Relaxed structures: P21/c Ba3As14(010) on I-42d AgInS2(110)

2 cells of Ba3As14(010) on 3 of AgInS2(110), with [100] along [1-11]; the film is strained by +2.8% and −1.7% in the plane and −0.2% along its normal. The learned potential PET-MAD placed the film on the substrate, for up to three pairs of terminations. DFT then relaxed up to 6 Å on each side of the interface, with the rest of the substrate held and the rest of the film rigid, and the same atoms of each slab alone.

The interface (33 Ag, 112 As, 24 Ba, 33 In and 66 S atoms), relaxed in r2SCAN+rVV10:
268
Lattice="6.9847 0 0 0.865 20.0404 0 0 0 64" pbc="T T F"
S 2.33 0.765 6.705
S 7.275 7.445 6.705
S 5.235 14.125 6.705
S 4.901 4.124 7.219
S 2.861 10.804 7.219
S 0.821 17.484 7.219
In 5.379 6.461 7.716
In 3.339 13.141 7.716
In 1.299 19.822 7.716
Ag 2.694 2.942 7.755
Ag 0.654 9.622 7.755
Ag 5.599 16.302 7.755
Ag 3.2 0.148 8.981
Ag 1.16 6.828 8.981
Ag 6.105 13.508 8.981
S 5.764 0.765 9.232
In 5.97 3.222 9.237
S 3.724 7.445 9.232
In 3.93 9.902 9.237
S 1.684 14.125 9.232
In 1.89 16.582 9.237
S 1.252 4.226 9.347
S 6.197 10.906 9.347
S 4.157 17.586 9.347
S 2.403 0.873 11.328
In 2.472 3.355 11.316
S 4.822 4.103 11.268
Ag 4.97 6.637 11.334
S 0.363 7.553 11.328
In 7.417 10.035 11.316
S 2.782 10.783 11.268
Ag 2.93 13.317 11.334
S 5.308 14.233 11.328
In 5.377 16.715 11.316
S 7.727 17.463 11.268
Ag 0.89 19.997 11.334
S 1.37 4.209 13.349
S 6.314 10.889 13.349
S 4.275 17.57 13.349
In 3.492 0 13.392
S 5.831 0.801 13.434
Ag 5.965 3.34 13.392
In 1.453 6.68 13.392
S 3.791 7.481 13.434
Ag 3.925 10.02 13.392
In 6.397 13.36 13.392
S 1.752 14.161 13.434
Ag 1.885 16.7 13.392
S 2.339 0.801 15.427
S 7.284 7.481 15.427
S 5.244 14.161 15.427
In 0 0 15.469
Ag 2.472 3.34 15.469
S 4.862 4.209 15.512
In 4.945 6.68 15.469
Ag 0.433 10.02 15.469
S 2.822 10.889 15.512
In 2.905 13.36 15.469
Ag 5.377 16.7 15.469
S 0.782 17.57 15.512
Ag 3.492 0 17.547
S 5.882 0.869 17.505
In 5.965 3.34 17.547
Ag 1.453 6.68 17.547
S 3.842 7.549 17.505
In 3.925 10.02 17.547
Ag 6.397 13.36 17.547
S 1.802 14.23 17.505
In 1.885 16.7 17.547
S 1.319 4.141 17.59
S 6.264 10.821 17.59
S 4.224 17.501 17.59
Ag 0 0 19.625
In 2.472 3.34 19.625
S 4.811 4.141 19.582
Ag 4.945 6.68 19.625
In 0.433 10.02 19.625
S 2.772 10.821 19.582
Ag 2.905 13.36 19.625
In 5.377 16.7 19.625
S 7.716 17.501 19.582
S 2.39 0.869 19.667
S 0.35 7.549 19.667
S 5.295 14.23 19.667
In 3.492 0 21.703
S 5.831 0.801 21.745
Ag 5.965 3.34 21.703
S 1.37 4.209 21.66
In 1.453 6.68 21.703
S 3.791 7.481 21.745
Ag 3.925 10.02 21.703
S 6.314 10.889 21.66
In 6.397 13.36 21.703
S 1.752 14.161 21.745
Ag 1.885 16.7 21.703
S 4.275 17.57 21.66
S 7.225 7.56 23.648
In 2.936 13.303 23.722
S 5.251 14.192 23.741
Ag 2.435 3.146 23.759
S 4.741 4.249 23.762
In 4.889 6.743 23.838
Ag 0.503 10.112 23.752
Ag 5.378 16.772 23.835
In 7.845 19.998 23.757
S 2.378 0.653 23.858
S 2.897 10.847 23.861
S 0.851 17.539 23.872
S 1.092 4.486 25.496
S 5.727 0.846 25.699
In 5.935 3.296 25.716
S 1.714 14.254 25.652
Ag 1.276 7.146 25.835
S 6.285 10.716 25.865
Ag 6.285 13.261 25.884
In 2.096 16.703 25.858
S 3.897 7.558 25.951
In 3.915 10.062 26.011
S 4.428 17.558 26.091
Ag 3.238 0.09 26.474
In 2.577 3.215 26.867
Ag 3.53 13.55 27.096
Ag 0.904 19.726 27.615
S 4.689 4.077 27.732
Ag 5.475 6.739 27.8
In 0.464 9.685 27.836
S 2.578 11.138 27.823
In 5.716 16.43 27.951
S 1.075 17.236 28.014
S 1.873 1.399 28.242
S 0.892 7.328 28.233
S 5.604 13.971 28.232
As 4.948 0.162 29.315
As 5.644 10.316 29.703
As 3.642 8.874 30.05
As 3.828 19.017 30.066
As 4.574 6.662 30.342
As 4.766 16.793 30.41
Ba 3.691 2.745 30.639
Ba 3.893 12.817 30.575
As 7.379 19.643 31.018
As 7.149 9.529 31.36
As 6.738 17.359 31.666
As 6.35 7.24 31.81
As 3.454 9.79 32.317
As 3.751 19.826 32.344
As 6.491 3.31 32.931
As 6.894 13.34 32.918
Ba 2.458 6.631 32.992
As 5.982 19.277 33.047
Ba 2.776 16.642 33.07
As 5.564 9.128 33.227
As 1.763 3.303 33.744
As 2.174 13.328 33.727
As 5.393 5.194 34.065
As 5.82 15.24 34.05
As 5.053 2.862 34.949
As 5.483 12.904 34.946
Ba 0.783 0.333 35.034
Ba 1.251 10.348 34.999
As 7.02 6.233 35.482
As 7.453 16.253 35.482
As 3.299 7.829 35.93
As 3.732 17.849 35.93
As 1.385 4.272 35.968
As 1.818 14.292 35.968
As 5.087 9.273 36.743
As 5.519 19.293 36.743
As 6.586 2.834 36.791
As 7.019 12.854 36.791
As 3.31 1.223 37.221
As 3.743 11.243 37.221
Ba 4.439 5.298 37.668
Ba 4.872 15.318 37.668
As 1.774 7.926 37.792
As 2.206 17.946 37.792
As 1.712 0.223 38.699
As 2.144 10.243 38.699
As 5.479 8.271 38.932
As 5.911 18.291 38.932
As 1.48 4.647 39.743
As 1.913 14.667 39.743
Ba 5.64 1.472 39.77
As 3.234 8.323 39.798
Ba 6.072 11.492 39.77
As 3.667 18.343 39.798
As 6.225 4.702 40.617
As 6.658 14.723 40.617
As 2.575 2.734 40.843
As 3.007 12.754 40.843
As 2.95 5.044 41.756
As 3.382 15.064 41.756
Ba 7.273 7.676 41.881
Ba 7.705 17.696 41.881
As 0.984 1.724 42.314
As 1.417 11.745 42.314
As 4.691 0.122 42.747
As 5.124 10.142 42.747
As 6.615 3.684 42.797
As 7.048 13.704 42.797
As 1.419 5.121 43.616
As 3.343 8.694 43.563
As 1.851 15.141 43.616
As 3.775 18.714 43.563
As 4.696 6.734 44.05
As 5.129 16.755 44.05
Ba 3.563 2.661 44.488
Ba 3.996 12.682 44.488
As 6.222 0.041 44.608
As 6.655 10.061 44.608
As 6.286 7.748 45.521
As 6.718 17.768 45.521
As 2.946 9.705 45.745
As 3.378 19.725 45.745
As 6.51 3.299 46.576
Ba 2.362 6.478 46.592
As 5.187 9.665 46.618
As 6.942 13.319 46.576
Ba 2.794 16.498 46.592
As 5.619 19.685 46.618
As 1.771 3.253 47.438
As 2.204 13.273 47.438
As 5.419 5.229 47.663
As 5.852 15.249 47.663
As 5.054 2.919 48.591
As 5.487 12.939 48.591
Ba 0.724 0.281 48.706
Ba 1.157 10.301 48.706
As 7.02 6.233 49.136
As 7.453 16.253 49.136
As 1.385 4.272 49.622
As 3.299 7.829 49.584
As 1.818 14.292 49.622
As 3.732 17.849 49.584
As 6.586 2.834 50.445
As 5.087 9.273 50.397
As 7.019 12.854 50.445
As 5.519 19.293 50.397
As 3.31 1.223 50.875
As 3.743 11.243 50.875
Ba 4.439 5.298 51.322
Ba 4.872 15.318 51.322
As 1.781 7.91 51.447
As 2.213 17.93 51.447
As 1.681 0.236 52.323
As 2.114 10.257 52.323
As 5.502 8.265 52.582
As 5.934 18.285 52.582
Ba 5.596 1.506 53.314
Ba 6.028 11.526 53.314
As 3.281 8.362 53.422
As 3.713 18.382 53.422
As 1.608 4.38 53.472
As 2.04 14.4 53.472
As 6.298 4.585 54.146
As 6.731 14.605 54.146
As 2.499 2.474 54.787
As 2.932 12.495 54.787
Ba 0.633 7.351 55.109
Ba 1.066 17.371 55.109
As 2.852 4.732 55.713
As 3.284 14.753 55.713
As 0.66 1.541 55.956
As 1.092 11.561 55.956
As 6.425 3.6 56.391
As 6.857 13.62 56.391
As 1.157 5.041 57.322
As 1.589 15.062 57.322

The strained slab of P21/c Ba3As14(010) alone (112 As and 24 Ba atoms), relaxed in r2SCAN+rVV10:
136
Lattice="6.9847 0 0 0.865 20.0404 0 0 0 43.2" pbc="T T F"
As 4.457 0.004 7.438
As 4.876 10.004 7.437
As 3.146 8.599 8.377
As 3.588 18.642 8.375
As 4.384 6.554 8.778
As 4.827 16.599 8.78
As 6.571 9.727 9.056
As 7.011 19.772 9.064
Ba 3.928 2.342 9.621
Ba 4.362 12.337 9.634
As 6.198 7.487 9.989
As 6.636 17.532 9.997
As 3.009 9.605 10.628
As 3.442 19.648 10.625
As 5.307 9.403 11.318
As 5.74 19.449 11.32
As 6.567 3.353 11.379
Ba 2.323 6.516 11.406
As 7.001 13.376 11.378
Ba 2.76 16.551 11.4
As 1.801 3.232 12.236
As 2.235 13.26 12.233
As 5.432 5.26 12.437
As 5.864 15.282 12.437
Ba 0.706 0.251 13.446
As 5.069 2.933 13.36
Ba 1.14 10.273 13.444
As 5.502 12.953 13.359
As 7.025 6.253 13.903
As 7.457 16.274 13.903
As 1.389 4.292 14.389
As 3.304 7.849 14.351
As 1.822 14.312 14.389
As 3.736 17.869 14.351
As 6.591 2.854 15.212
As 5.091 9.293 15.164
As 7.023 12.875 15.212
As 5.523 19.313 15.164
As 3.315 1.243 15.642
As 3.747 11.264 15.642
Ba 4.444 5.318 16.088
Ba 4.876 15.338 16.088
As 1.778 7.946 16.213
As 2.211 17.966 16.213
As 1.716 0.243 17.119
As 2.148 10.263 17.119
As 5.483 8.291 17.353
As 5.916 18.311 17.353
Ba 5.644 1.492 18.191
As 1.484 4.667 18.164
As 3.239 8.343 18.219
Ba 6.077 11.512 18.191
As 1.917 14.688 18.164
As 3.671 18.363 18.219
As 6.229 4.723 19.038
As 6.662 14.743 19.038
As 2.579 2.754 19.264
As 3.012 12.774 19.264
As 2.954 5.064 20.177
As 3.386 15.085 20.177
Ba 7.277 7.696 20.302
Ba 7.71 17.716 20.302
As 0.988 1.744 20.735
As 1.421 11.765 20.735
As 4.696 0.142 21.168
As 6.62 3.704 21.218
As 5.128 10.162 21.168
As 7.052 13.724 21.218
As 1.423 5.141 22.037
As 3.347 8.714 21.984
As 1.856 15.162 22.037
As 3.78 18.734 21.984
As 4.701 6.755 22.471
As 5.133 16.775 22.471
Ba 3.567 2.682 22.909
Ba 4 12.702 22.909
As 6.227 0.061 23.029
As 6.659 10.081 23.029
As 6.29 7.768 23.942
As 6.723 17.788 23.942
As 2.95 9.725 24.166
As 3.383 19.745 24.166
As 6.514 3.319 24.997
Ba 2.366 6.498 25.012
As 5.191 9.685 25.039
As 6.947 13.339 24.997
Ba 2.799 16.518 25.012
As 5.623 19.705 25.039
As 1.775 3.273 25.859
As 2.208 13.293 25.859
As 5.424 5.249 26.084
As 5.856 15.269 26.084
As 5.059 2.939 27.012
As 5.491 12.959 27.012
Ba 0.729 0.301 27.127
Ba 1.161 10.322 27.127
As 7.025 6.253 27.557
As 7.457 16.274 27.557
As 1.389 4.292 28.043
As 3.304 7.849 28.005
As 1.822 14.312 28.043
As 3.736 17.869 28.005
As 5.091 9.293 28.818
As 5.523 19.313 28.818
As 6.591 2.854 28.866
As 7.023 12.875 28.866
As 3.315 1.243 29.296
As 3.747 11.264 29.296
Ba 4.444 5.318 29.742
Ba 4.876 15.338 29.742
As 1.785 7.93 29.868
As 2.218 17.95 29.868
As 1.686 0.257 30.744
As 2.118 10.277 30.744
As 5.506 8.285 31.003
As 5.939 18.305 31.003
Ba 5.6 1.526 31.735
Ba 6.033 11.547 31.735
As 3.285 8.382 31.843
As 3.717 18.402 31.843
As 1.612 4.4 31.893
As 2.045 14.42 31.893
As 6.302 4.605 32.567
As 6.735 14.625 32.567
As 2.504 2.495 33.208
As 2.936 12.515 33.208
Ba 0.638 7.371 33.53
Ba 1.07 17.391 33.53
As 2.856 4.753 34.134
As 3.288 14.773 34.134
As 0.664 1.561 34.377
As 1.097 11.581 34.377
As 6.429 3.62 34.812
As 6.862 13.64 34.812
As 1.161 5.061 35.743
As 1.594 15.082 35.743
